Relaxed structures from a DFT study of these cases:
- an O vacancy with added 2 H near the interface of amorphous Al2O3 on amorphous In3GaZn2O8
- an O vacancy near the interface of amorphous Al2O3 on amorphous In3GaZn2O8

They can include metastable forms and reference structures, such as a clean host or a free molecule. Learned potentials proposed many of the starting structures, and made any amorphous part.

A periodic cell (Al52Ga10H2In30O157Zn20, charge +2), relaxed in r2SCAN:
271
Lattice="11 0 0 0 11 0 0 0 26.1985" pbc="T T T"
O 0.371 10.216 0.214
In 8.352 3.556 0.326
O 7.542 9.526 0.301
In 2.563 3.874 0.559
O 5.668 7.169 0.699
Zn 6.826 0.259 0.837
Zn 3.567 0.521 0.776
O 9.254 5.296 0.957
Ga 5.766 5.272 1.065
In 3.565 7.562 1.103
In 9.43 9.291 1.102
O 5.992 3.261 1.2
O 1.407 7.884 1.174
In 0.111 6.212 1.256
Zn 0.03 2.575 1.547
O 3.89 5.3 1.469
O 3.302 9.815 1.696
O 9.174 2.375 1.815
O 3.34 2.179 1.963
Zn 1.37 9.833 1.959
O 1.054 4.141 2.115
O 5.83 0.251 2.507
O 0.846 0.959 2.538
O 9.394 7.651 2.451
Zn 8.509 5.824 2.653
O 8.919 10.644 2.67
In 5.38 2.264 2.885
O 6.565 5.603 2.871
O 4.087 7.438 3.181
Zn 4.128 5.216 3.435
Ga 10.415 0.247 3.544
Ga 2.322 1.663 3.455
O 0.648 6.721 3.506
In 4.326 9.701 3.505
Zn 8.901 2.744 3.669
O 0.321 9.584 3.695
O 9.507 4.572 3.929
O 7.188 2.002 4.108
In 0.761 4.698 4.083
Ga 10.247 7.897 4.075
Zn 2.406 7.286 4.228
O 6.17 9.122 4.156
In 7.364 10.802 4.232
O 3.384 0.426 4.322
In 6.321 7.144 4.341
O 4.781 3.616 4.38
O 1.745 2.848 4.736
O 10.099 1.499 4.844
H 6.71 4.663 4.797
O 2.72 5.448 4.816
O 8.424 7.111 5.005
O 2.982 8.815 5.292
Zn 1.199 9.531 5.492
O 7.027 4.573 5.72
O 8.815 10.072 5.681
In 6.234 2.455 5.93
In 9.079 5.225 5.877
O 10.823 8.03 5.865
O 6.137 0.31 5.985
Zn 4.056 0.312 6.131
In 3.179 3.905 6.117
O 0.187 4.845 6.129
O 5.256 6.79 6.116
Zn 0.485 2.739 6.238
O 4.285 2.2 6.633
In 9.765 0.529 6.818
In 8.856 8.305 6.902
H 7.722 2.584 6.966
O 0.722 10.637 6.994
Zn 0.458 6.524 7.057
In 3.957 8.096 7.096
Zn 5.904 5.416 7.265
O 10.056 2.491 7.491
O 9.419 6.303 7.645
O 1.891 2.96 7.658
O 4.239 10.135 7.652
O 1.808 7.688 7.845
O 7.091 8.616 7.94
O 4.186 4.646 7.973
In 6.428 10.671 8.005
Ga 0.874 9.347 8.288
O 8.409 0.399 8.449
In 3.816 2.486 8.677
In 7.853 2.629 8.848
O 6.86 4.741 8.798
O 10.13 8.929 8.767
O 5.922 1.652 8.855
In 0.298 2.958 9.185
O 4.407 7.824 9.178
Zn 8.635 5.492 9.264
Zn 2.239 7.4 9.823
In 3.947 9.968 9.848
O 3.259 0.948 9.936
O 9.376 3.768 9.858
In 6.548 8.055 9.894
O 1.815 9.492 9.864
O 10.902 1.041 9.987
In 4.773 5.172 9.981
O 6.071 10.102 10.152
In 9.172 0.025 10.377
O 1.804 3.663 10.404
O 8.465 7.097 10.4
Ga 10.117 7.938 10.366
Zn 1.523 0.333 10.636
O 4.551 3.204 10.637
O 0.486 6.781 10.605
Zn 5.854 1.581 10.845
O 7.894 1.628 10.908
O 3.17 6.232 11.053
O 5.978 6.401 11.134
O 9.831 9.416 11.533
Ga 2.977 2.727 11.598
In 1.385 5.243 11.876
In 9.064 2.962 12
O 3.734 9.458 11.979
Zn 7.81 6.398 12.178
O 2.039 1.262 12.26
In 4.474 7.386 12.308
O 10.796 3.914 12.453
O 5.278 1.184 12.637
O 7.857 4.553 12.641
O 6.238 8.493 12.667
Zn 5.504 10.286 12.767
O 2.885 4.042 12.87
O 9.976 1.288 13.21
Ga 9.912 8.917 13.334
O 8.683 7.532 13.521
Ga 0.794 1.396 13.576
In 2.45 9.42 13.628
O 0.617 8.329 13.71
O 0.877 5.618 14.024
O 3.384 7.49 14.003
Ga 5.873 1.999 14.158
Al 10.921 4.182 14.181
O 5.644 3.84 14.27
Al 7.465 4.202 14.324
O 7.706 2.379 14.36
Zn 3.815 4.44 14.409
O 1.302 10.914 14.54
In 7.104 8.479 14.59
O 6.333 10.44 14.639
O 0.874 2.815 14.736
O 9.402 9.902 14.83
Al 0.73 7.057 14.947
O 9.394 4.466 15.035
In 9.129 1.05 15.2
O 7.239 5.691 15.374
O 3.054 9.374 15.697
O 5.234 1.558 15.897
O 4.027 5.757 15.912
O 10.188 7.234 15.854
Al 3.622 7.626 15.857
O 5.598 7.679 15.948
Al 8.94 5.958 15.956
O 1.901 6.88 16.217
Al 1.804 10.506 16.245
Al 6.122 0.049 16.265
O 2.982 3.513 16.267
Al 9.752 8.938 16.323
Al 5.737 5.854 16.421
Al 1.195 2.623 16.509
O 8.061 8.453 16.625
O 10.348 2.05 16.699
Al 2.346 5.185 16.688
O 7.799 0.399 16.776
O 2.029 1.121 16.863
Al 4.526 2.857 16.932
O 0.274 9.707 16.932
O 0.612 4.313 17.017
O 5.712 4.176 17.238
Al 9.751 3.583 17.407
O 5.484 9.853 17.391
O 8.865 5.166 17.539
Al 6.519 8.284 17.496
O 8.016 2.886 17.836
O 3.84 7.765 17.856
O 6.592 6.419 17.983
Al 7.244 4.459 18.131
O 2.578 10.255 18.218
Al 7.896 1.224 18.339
O 4.183 2.011 18.425
O 2.521 5.314 18.436
Al 4.079 9.416 18.353
Al 2.517 1.126 18.695
Al 0.819 9.627 18.669
O 1.403 2.583 18.771
Al 2.69 6.975 18.933
Al 1.096 4.384 19.091
O 6.456 0.619 19.194
O 10.173 3.513 19.211
O 1.306 8.009 19.166
O 6.815 8.581 19.252
O 10.137 9.117 19.289
O 9.307 0.896 19.37
Al 10.865 1.867 19.527
O 0.032 5.76 19.513
O 0.779 0.226 19.55
Al 7.202 6.85 19.692
Al 5.037 1.567 19.945
O 7.481 4.76 19.888
Al 10.65 7.464 19.929
Al 9.412 5.066 19.999
O 8.909 6.839 20.042
O 4.525 9.403 20.15
Al 6.373 10.029 20.307
Al 9.461 10.375 20.282
O 3.328 0.906 20.405
O 3.435 6.821 20.521
O 5.857 2.884 20.939
O 1.874 4.318 20.863
O 5.925 6.443 20.875
O 7.959 10.239 21.108
O 0.437 1.937 21.265
Al 6.098 4.694 21.302
Al 4.813 7.813 21.278
Al 0.946 0.225 21.438
O 5.539 0.403 21.422
Al 3.777 10.514 21.505
Al 2.944 5.531 21.605
O 0.127 7.481 21.648
O 2.065 9.862 21.573
O 9.745 4.722 21.723
O 10.406 10.448 21.751
O 6.156 8.812 21.99
Al 1.398 3.121 22.064
O 4.362 4.636 22.213
Al 6.413 1.755 22.256
Al 1.695 8.189 22.399
Al 0.138 5.807 22.536
O 3.634 8.308 22.584
O 8.109 2.192 22.692
Al 7.564 9.543 22.678
O 7.144 4.829 22.82
O 1.917 6.356 22.766
Al 8.698 3.919 22.896
O 2.785 2.44 22.987
O 0.682 4.104 23.271
O 3.947 10.926 23.348
O 0.984 0.469 23.468
Al 4.136 3.455 23.513
O 9.008 8.921 23.511
Al 10.477 10.055 23.451
O 7.029 0.022 23.661
O 5.574 2.417 23.694
Al 2.626 0.916 23.892
O 0.758 8.853 23.888
O 10.163 6.006 24.005
Al 8.332 1.268 24.24
Al 6.582 5.762 24.243
O 5.037 6.46 24.158
Al 4.155 7.921 24.205
Al 5.375 10.793 24.392
Al 9.333 7.431 24.492
O 9.787 0.345 24.588
O 9.269 3.578 24.551
Al 10.968 4.189 24.856
O 7.615 7.109 24.855
O 5.393 9.093 24.862
Al 0.467 0.8 25.343
O 4.03 3.473 25.3
O 2.85 8.116 25.36
O 2.296 0.862 25.585
Al 5.699 2.66 25.608
O 6.595 4.597 25.586
Al 1.064 8.541 25.643
O 7.448 1.813 25.684
O 5.17 0.813 25.846
O 0.324 2.545 25.8
Al 6.59 8.208 25.838
O 1.083 5.139 25.881
O 10.285 7.893 25.915

A periodic cell (Al52Ga10H2In30O157Zn20), relaxed in r2SCAN:
271
Lattice="11 0 0 0 11 0 0 0 26.1985" pbc="T T T"
O 0.368 10.203 0.178
O 7.544 9.553 0.27
In 8.271 3.573 0.393
In 2.56 3.889 0.559
O 5.625 7.204 0.646
Zn 6.848 0.293 0.824
Zn 3.573 0.528 0.775
O 9.231 5.303 0.905
Ga 5.75 5.31 1.049
In 3.536 7.583 1.096
O 1.38 7.876 1.135
In 9.423 9.277 1.089
O 5.993 3.274 1.177
In 0.098 6.196 1.247
O 3.876 5.32 1.444
Zn 0.018 2.575 1.561
O 3.286 9.816 1.674
O 9.161 2.38 1.82
O 3.319 2.198 1.934
Zn 1.356 9.818 1.958
O 1.029 4.163 2.091
O 9.407 7.641 2.426
O 5.814 0.283 2.461
O 0.836 0.957 2.52
Zn 8.51 5.831 2.637
O 8.918 10.65 2.639
O 6.565 5.626 2.81
In 5.366 2.285 2.88
O 4.05 7.441 3.169
Ga 2.315 1.665 3.441
Zn 4.137 5.271 3.438
Ga 10.407 0.24 3.538
O 0.644 6.728 3.497
In 4.314 9.695 3.499
Zn 8.903 2.747 3.688
O 0.313 9.58 3.69
O 9.503 4.582 3.908
O 6.197 9.107 4.03
O 7.184 1.999 4.098
In 0.762 4.708 4.078
Ga 10.238 7.888 4.082
In 7.358 10.796 4.207
O 3.394 0.441 4.298
Zn 2.392 7.306 4.261
O 4.785 3.651 4.363
In 6.341 7.142 4.354
O 1.744 2.854 4.721
O 10.104 1.502 4.837
H 6.666 4.644 4.827
O 2.709 5.461 4.816
O 8.453 7.115 4.996
O 2.998 8.841 5.307
Zn 1.2 9.539 5.5
O 7.02 4.551 5.735
O 8.816 10.063 5.658
In 6.235 2.423 5.929
In 9.073 5.218 5.876
O 10.842 8.033 5.877
O 6.12 0.272 5.968
Zn 4.038 0.29 6.123
In 3.191 3.913 6.109
O 0.178 4.835 6.124
O 5.282 6.801 6.137
Zn 0.486 2.75 6.238
O 4.28 2.187 6.616
In 9.764 0.522 6.801
In 8.86 8.309 6.913
H 7.708 2.536 6.962
O 0.719 10.635 7.018
Zn 0.464 6.512 7.062
In 3.958 8.09 7.13
Zn 5.919 5.409 7.28
O 10.055 2.482 7.5
O 1.894 2.954 7.661
O 9.427 6.309 7.651
O 4.232 10.148 7.684
O 1.806 7.674 7.882
O 4.202 4.625 7.986
O 7.102 8.624 7.98
In 6.417 10.665 8.009
Ga 0.874 9.332 8.303
O 8.404 0.397 8.432
In 3.832 2.476 8.668
In 7.872 2.621 8.84
O 6.885 4.71 8.812
O 10.124 8.948 8.82
O 5.923 1.645 8.851
In 0.306 2.947 9.181
O 4.409 7.843 9.238
Zn 8.647 5.492 9.261
Zn 2.255 7.38 9.849
O 9.394 3.77 9.879
In 6.557 8.062 9.937
O 1.807 9.499 9.89
In 3.936 9.987 9.868
O 3.23 0.982 9.979
In 4.801 5.153 9.992
O 10.855 1.084 10.091
O 6.069 10.124 10.209
In 9.152 10.967 10.348
O 1.795 3.628 10.435
O 8.484 7.073 10.438
Ga 10.136 7.917 10.397
Zn 1.481 0.315 10.655
O 4.574 3.187 10.651
O 0.512 6.771 10.667
Zn 5.885 1.588 10.849
O 7.908 1.616 10.916
O 3.185 6.196 11.081
O 6.004 6.366 11.179
Ga 2.991 2.657 11.576
O 9.847 9.393 11.573
In 1.405 5.2 11.902
In 9.117 2.94 11.975
O 3.741 9.446 11.999
Zn 7.828 6.346 12.193
O 2.044 1.208 12.294
In 4.481 7.375 12.307
O 10.792 3.933 12.534
O 5.283 1.171 12.646
O 7.929 4.517 12.733
O 6.254 8.487 12.671
Zn 5.533 10.278 12.708
O 2.88 3.962 12.878
O 9.986 1.302 13.269
Ga 9.92 8.87 13.353
Ga 0.809 1.378 13.606
O 8.69 7.479 13.569
In 2.451 9.408 13.629
O 0.626 8.297 13.752
O 3.392 7.48 14.012
O 0.932 5.574 14.109
Ga 5.875 1.94 14.184
O 5.63 3.79 14.29
Al 10.95 4.154 14.262
Al 7.426 4.14 14.365
Zn 3.801 4.39 14.406
O 7.693 2.345 14.454
In 7.117 8.489 14.584
O 6.345 10.445 14.645
O 1.29 10.88 14.563
O 0.907 2.78 14.783
O 9.395 9.865 14.848
Al 0.753 7.034 14.987
In 9.157 1.024 15.228
O 9.48 4.393 15.256
O 7.259 5.615 15.424
O 3.077 9.362 15.707
O 5.237 1.528 15.933
O 4.032 5.734 15.899
O 10.213 7.209 15.898
Al 3.637 7.613 15.85
O 5.615 7.649 15.937
Al 8.938 5.966 16.023
Al 6.142 0.029 16.28
O 2.999 3.493 16.29
O 1.927 6.886 16.258
Al 9.761 8.914 16.338
Al 1.817 10.482 16.25
Al 5.732 5.827 16.429
Al 1.228 2.598 16.558
O 8.076 8.387 16.633
O 10.382 2.015 16.743
Al 2.366 5.173 16.686
O 7.823 0.357 16.795
O 2.068 1.091 16.869
O 0.284 9.691 16.939
Al 4.529 2.83 16.955
O 0.646 4.314 17.016
Al 9.756 3.611 17.296
O 5.697 4.159 17.264
O 5.497 9.824 17.386
Al 6.52 8.253 17.493
O 8.868 5.195 17.627
O 8.019 2.887 17.777
O 3.864 7.741 17.859
O 6.574 6.403 17.989
Al 7.238 4.441 18.136
O 2.588 10.229 18.231
Al 7.899 1.235 18.328
Al 4.089 9.394 18.346
O 2.54 5.3 18.439
O 4.18 1.996 18.451
Al 2.52 1.103 18.707
O 1.419 2.577 18.735
Al 0.827 9.621 18.673
Al 2.691 6.965 18.926
O 10.187 3.516 19.144
Al 1.084 4.383 19.055
O 6.455 0.625 19.173
O 1.31 8.003 19.166
O 6.816 8.568 19.245
O 10.137 9.118 19.281
O 9.303 0.903 19.359
O 0.78 0.232 19.521
Al 10.859 1.872 19.473
O 0.036 5.774 19.462
Al 7.193 6.839 19.693
O 7.464 4.74 19.888
Al 9.412 5.063 19.906
Al 10.642 7.46 19.912
Al 5.036 1.555 19.968
O 8.902 6.834 20.014
O 4.523 9.387 20.137
Al 6.366 10.021 20.291
Al 9.455 10.382 20.267
O 3.305 0.894 20.422
O 3.425 6.821 20.524
O 1.848 4.325 20.853
O 5.917 6.432 20.87
O 5.854 2.859 20.96
O 7.951 10.249 21.084
O 0.429 1.945 21.221
Al 6.094 4.673 21.299
Al 4.815 7.805 21.282
Al 0.946 0.236 21.421
O 5.527 0.382 21.393
O 2.038 9.847 21.536
Al 3.762 10.482 21.502
O 9.759 4.72 21.639
Al 2.924 5.53 21.6
O 0.104 7.476 21.632
O 10.4 10.463 21.73
Al 1.369 3.125 22.046
O 6.16 8.816 21.976
O 4.348 4.636 22.191
Al 6.446 1.698 22.281
Al 1.669 8.191 22.38
Al 0.096 5.798 22.514
O 8.125 2.255 22.621
O 3.619 8.341 22.562
Al 7.542 9.605 22.674
O 7.146 4.864 22.808
O 1.884 6.351 22.757
Al 8.715 3.989 22.856
O 2.764 2.464 22.973
O 0.623 4.087 23.259
O 3.942 10.945 23.324
O 0.995 0.479 23.424
Al 10.451 10.077 23.432
Al 4.133 3.457 23.492
O 8.98 8.955 23.498
O 7.006 0.124 23.583
O 5.57 2.429 23.678
Al 2.624 0.933 23.872
O 10.002 5.961 23.913
O 0.732 8.864 23.856
O 5.019 6.499 24.082
Al 8.471 1.518 24.243
Al 6.558 5.796 24.223
Al 4.15 7.966 24.188
Al 5.384 10.848 24.366
O 9.249 3.43 24.511
Al 9.291 7.439 24.456
O 9.8 0.394 24.553
O 7.579 7.144 24.837
O 5.398 9.139 24.82
Al 10.957 4.076 24.87
Al 0.48 0.772 25.341
O 4.015 3.488 25.275
O 2.834 8.139 25.328
O 2.301 0.848 25.56
Al 5.683 2.673 25.59
O 6.568 4.627 25.557
Al 1.043 8.541 25.616
O 7.442 1.844 25.668
O 5.16 0.841 25.825
O 0.317 2.503 25.803
O 1.036 5.108 25.84
Al 6.573 8.251 25.823
O 10.271 7.881 25.86

A periodic cell (Al52Ga10H2In30O157Zn20), relaxed in r2SCAN:
271
Lattice="11 0 0 0 11 0 0 0 26.1985" pbc="T T T"
O 0.334 10.097 0.186
O 7.517 9.497 0.254
In 8.23 3.561 0.382
In 2.535 3.759 0.634
O 5.538 7.174 0.637
Zn 3.587 0.347 0.755
Zn 6.896 0.267 0.784
O 9.209 5.249 0.957
Ga 5.701 5.28 1.044
O 5.934 3.219 1.143
In 3.453 7.48 1.112
O 1.298 7.755 1.15
In 9.392 9.152 1.067
O 3.831 5.229 1.445
In 0.092 6.036 1.389
Zn 10.992 2.421 1.627
O 9.12 2.308 1.739
O 3.241 9.693 1.726
O 3.259 2.032 1.918
Zn 1.303 9.755 1.955
O 1.014 3.986 2.233
O 5.791 0.13 2.407
O 9.379 7.555 2.43
O 0.763 0.811 2.602
O 8.863 10.58 2.551
Zn 8.459 5.753 2.677
In 5.29 2.158 2.779
O 6.515 5.616 2.77
O 3.974 7.291 3.177
Ga 2.278 1.526 3.449
Zn 4.112 5.186 3.45
Ga 10.279 0.07 3.631
Zn 8.817 2.745 3.575
O 0.556 6.528 3.578
O 0.261 9.444 3.646
In 4.231 9.508 3.576
O 7.103 1.953 3.928
O 9.442 4.525 3.965
Ga 10.191 7.77 4.1
In 7.27 10.714 4.055
O 3.385 0.324 4.331
O 4.653 3.499 4.285
In 0.638 4.461 4.279
Zn 2.313 7.119 4.277
O 6.087 9.036 4.321
In 6.374 6.988 4.443
O 9.964 1.515 4.734
O 2.625 5.286 4.829
O 1.711 2.597 4.85
O 8.482 7.082 5.016
O 2.982 8.674 5.265
Zn 1.199 9.436 5.387
O 8.965 10.031 5.394
In 6.159 2.637 5.688
O 7.008 4.536 5.875
O 10.874 8.032 5.884
In 8.988 5.152 5.967
O 6.801 0.62 6.135
In 3.154 3.821 6.149
O 5.248 6.718 6.168
Zn 3.563 0.269 6.271
O 0.07 4.771 6.309
Zn 1.052 1.638 6.41
In 8.926 0.85 6.468
O 4.316 2.078 6.604
In 8.924 8.398 6.873
O 1.441 10.687 6.857
H 8.192 2.78 7.079
Zn 0.429 6.505 7.085
In 3.998 8.068 7.093
Zn 5.948 5.332 7.303
O 10.508 1.771 7.555
O 4.361 10.135 7.597
O 1.986 2.84 7.724
O 9.394 6.415 7.669
O 1.854 7.675 7.845
O 7.158 8.719 7.917
O 4.216 4.579 8.006
In 6.404 10.74 8.058
Ga 1.036 9.407 8.185
H 10.626 1.155 8.319
O 8.387 0.444 8.503
In 3.936 2.494 8.696
O 10.271 9.073 8.693
O 5.941 1.713 8.908
In 7.782 2.75 8.894
O 6.858 4.785 8.976
In 0.409 3.18 9.133
O 4.462 7.851 9.193
Zn 8.658 5.591 9.264
O 9.478 3.835 9.728
Zn 2.271 7.419 9.805
O 1.857 9.551 9.841
O 3.32 0.951 9.918
In 6.604 8.094 9.853
In 3.98 9.967 9.862
O 10.932 1.215 10.025
In 4.814 5.221 10.011
O 6.088 10.136 10.21
Ga 10.196 8.054 10.293
In 9.209 0.107 10.38
O 1.862 3.811 10.429
O 8.54 7.2 10.409
Zn 1.559 0.412 10.58
O 0.523 6.858 10.622
O 4.585 3.249 10.709
Zn 5.881 1.651 10.912
O 7.922 1.744 10.922
O 3.212 6.3 11.084
O 6.038 6.461 11.173
O 9.919 9.492 11.529
Ga 2.989 2.828 11.619
In 1.418 5.356 11.919
In 9.152 3.033 11.957
O 3.765 9.496 12.008
O 2.058 1.342 12.231
Zn 7.853 6.456 12.168
In 4.527 7.439 12.323
O 10.839 3.994 12.478
O 5.299 1.216 12.685
O 7.953 4.605 12.681
O 6.276 8.545 12.717
Zn 5.547 10.326 12.749
O 2.882 4.115 12.914
O 10.007 1.35 13.218
Ga 9.944 8.942 13.314
O 8.724 7.56 13.545
Ga 0.83 1.433 13.562
In 2.475 9.436 13.629
O 0.639 8.364 13.759
O 3.411 7.506 14.017
O 0.89 5.663 14.077
Ga 5.906 2.014 14.2
Al 10.957 4.213 14.214
O 5.676 3.865 14.272
Al 7.488 4.22 14.333
O 7.728 2.412 14.42
Zn 3.861 4.489 14.414
O 1.343 10.954 14.531
In 7.149 8.541 14.604
O 0.914 2.84 14.74
O 6.366 10.499 14.662
O 9.419 9.924 14.827
Al 0.745 7.099 14.995
O 9.459 4.461 15.15
In 9.16 1.069 15.195
O 7.276 5.695 15.4
O 3.074 9.394 15.709
O 5.259 1.586 15.936
O 4.048 5.782 15.926
O 10.207 7.266 15.904
Al 3.645 7.648 15.859
O 5.622 7.699 15.948
Al 8.962 5.992 15.998
O 1.928 6.909 16.25
Al 1.827 10.536 16.237
Al 6.151 0.077 16.293
O 3.006 3.537 16.278
Al 9.764 8.978 16.332
Al 5.758 5.879 16.424
Al 1.229 2.642 16.51
O 8.076 8.48 16.639
O 10.385 2.057 16.694
Al 2.369 5.205 16.695
O 7.837 0.407 16.785
O 2.069 1.145 16.861
O 0.294 9.745 16.922
Al 4.538 2.883 16.953
O 0.644 4.336 17.001
O 5.72 4.202 17.244
Al 9.767 3.616 17.331
O 5.492 9.868 17.393
Al 6.526 8.299 17.498
O 8.881 5.204 17.587
O 8.03 2.913 17.789
O 3.856 7.773 17.868
O 6.601 6.441 17.981
Al 7.251 4.474 18.127
O 2.588 10.278 18.218
Al 7.908 1.261 18.328
Al 4.081 9.428 18.346
O 4.191 2.052 18.447
O 2.534 5.321 18.448
Al 2.532 1.151 18.701
Al 0.83 9.655 18.662
O 1.419 2.602 18.765
Al 2.687 6.989 18.935
O 10.193 3.529 19.146
Al 1.083 4.4 19.071
O 6.457 0.653 19.157
O 1.31 8.034 19.152
O 10.132 9.135 19.25
O 6.806 8.592 19.252
O 9.309 0.921 19.358
O 0.026 5.796 19.431
O 0.775 0.245 19.539
Al 10.868 1.886 19.504
Al 7.189 6.859 19.699
O 7.471 4.777 19.877
Al 9.413 5.079 19.913
Al 10.642 7.48 19.895
Al 5.054 1.595 19.961
O 8.902 6.854 20.023
O 4.509 9.411 20.139
Al 6.354 10.05 20.285
Al 9.45 10.389 20.252
O 3.322 0.934 20.4
O 3.399 6.829 20.541
O 1.808 4.346 20.884
O 5.902 6.448 20.871
O 5.878 2.888 20.958
O 7.945 10.258 21.069
O 0.412 1.942 21.248
Al 6.103 4.689 21.311
Al 4.791 7.819 21.294
Al 0.927 0.231 21.446
O 5.54 0.42 21.378
O 2.051 9.863 21.536
Al 3.763 10.535 21.473
O 9.803 4.678 21.605
Al 2.905 5.539 21.627
O 0.116 7.477 21.611
O 10.388 10.437 21.724
O 6.129 8.84 21.974
Al 1.334 3.134 22.074
O 4.327 4.626 22.196
Al 6.469 1.734 22.293
Al 1.665 8.192 22.381
Al 0.067 5.797 22.506
O 3.586 8.299 22.585
O 8.133 2.322 22.675
Al 7.521 9.616 22.656
O 7.146 4.891 22.82
O 1.844 6.335 22.79
O 2.728 2.454 22.991
Al 8.785 4.127 22.951
O 0.589 4.074 23.317
O 3.945 10.948 23.287
O 0.983 0.458 23.421
Al 10.413 10.029 23.422
Al 4.101 3.449 23.504
O 8.939 8.931 23.469
O 6.991 0.118 23.569
O 5.547 2.434 23.675
O 9.773 5.922 23.752
Al 2.617 0.901 23.869
O 0.709 8.839 23.852
O 4.952 6.449 24.099
Al 6.505 5.783 24.231
Al 4.091 7.919 24.213
Al 8.498 1.531 24.25
Al 5.372 10.814 24.341
Al 9.196 7.407 24.418
O 9.792 0.35 24.555
O 9.296 3.389 24.584
O 7.5 7.138 24.842
O 5.331 9.113 24.823
Al 0.027 3.871 24.952
Al 0.494 0.637 25.348
O 3.965 3.423 25.288
O 2.768 8.06 25.348
O 2.315 0.672 25.548
O 7.42 1.818 25.648
Al 5.645 2.619 25.576
O 6.544 4.617 25.566
Al 0.977 8.433 25.617
O 5.147 0.79 25.812
O 10.217 7.801 25.794
Al 6.497 8.229 25.835
O 0.391 2.352 25.861
O 0.99 4.977 25.935
